Computed properties of BaHOAt (C2/m)

This crystal was derived from CaHOAt (C2/m; itself a constructed crystal) by replacing Ca by Ba.

Structure relaxed by HSE06 in a DFT program. Relaxed separately: r2SCAN, the machine-learned potential PET-MAD-S 1.6 and r2SCAN+D3(BJ).

Computing times, on virtual CPUs of a shared AMD EPYC server
Method | k-points | One run
HSE06 | 6×6×4 | 55 s on 8 CPUs
r2SCAN | 6×6×4 | 1.7 min on 1 CPU
r2SCAN+D3(BJ) | 6×6×4 | 51 s on 1 CPU
HSE03 | 4×4×2 | 71 s on 2 CPUs
PET-MAD-S 1.6 | n/a | under 1 s on 1 CPU
One run is the wall time to compute the 8-atom cell from scratch, at fixed geometry with those k-points, plus any analysis of its bands, orbitals and charges, which differs between methods. Semilocal runs correct the energies, forces and stresses of HSE03 for a coarse k-mesh, and a single run's time leaves them out.

Spin-orbit coupling splits the 6p bands of At by 2 eV or more, so the gaps, masses and densities of states of a method without it are rough.

data_BaHOAt
_symmetry_space_group_name_H-M 'C2/m'
_symmetry_Int_Tables_number 12
_cell_length_a 12.978
_cell_length_b 4.685
_cell_length_c 8.196
_cell_angle_alpha 90
_cell_angle_beta 108.93
_cell_angle_gamma 90
loop_
_atom_site_label
_atom_site_fract_x
_atom_site_fract_y
_atom_site_fract_z
H1 0.5882 0 0.3883
O1 0.3355 0 0.5998
Ba1 0.2016 0 0.2814
At1 0.0985 0 0.8035

Ba has 3 O at 2.63 to 2.64 Å.

At 0 K, HSE06 finds no imaginary vibration at the zone centre.

Property | Method and value
Band gap (eV) | HSE06 gives 3.99, r2SCAN gives 3.67, r2SCAN+D3(BJ) gives 3.72
Formation energy (eV/atom) | HSE06 gives −2.039, r2SCAN gives −2.066, r2SCAN+D3(BJ) gives −2.076
Volume per atom (Å³) | HSE06 gives 29.47, r2SCAN gives 29.06, PET-MAD-S 1.6 gives 29.57, r2SCAN+D3(BJ) gives 28.37
Mean static permittivity | r2SCAN+D3(BJ) gives 7.2
Bulk modulus (GPa) | PET-MAD-S 1.6 gives 14
Harmonic-mean electron mass (m_e) | r2SCAN gives 0.296, r2SCAN+D3(BJ) gives 0.292
Harmonic-mean hole mass (m_e) | r2SCAN gives 1.24, r2SCAN+D3(BJ) gives 1.22
Mean electronic permittivity | r2SCAN+D3(BJ) gives 3.42

In HSE06 the gap is indirect.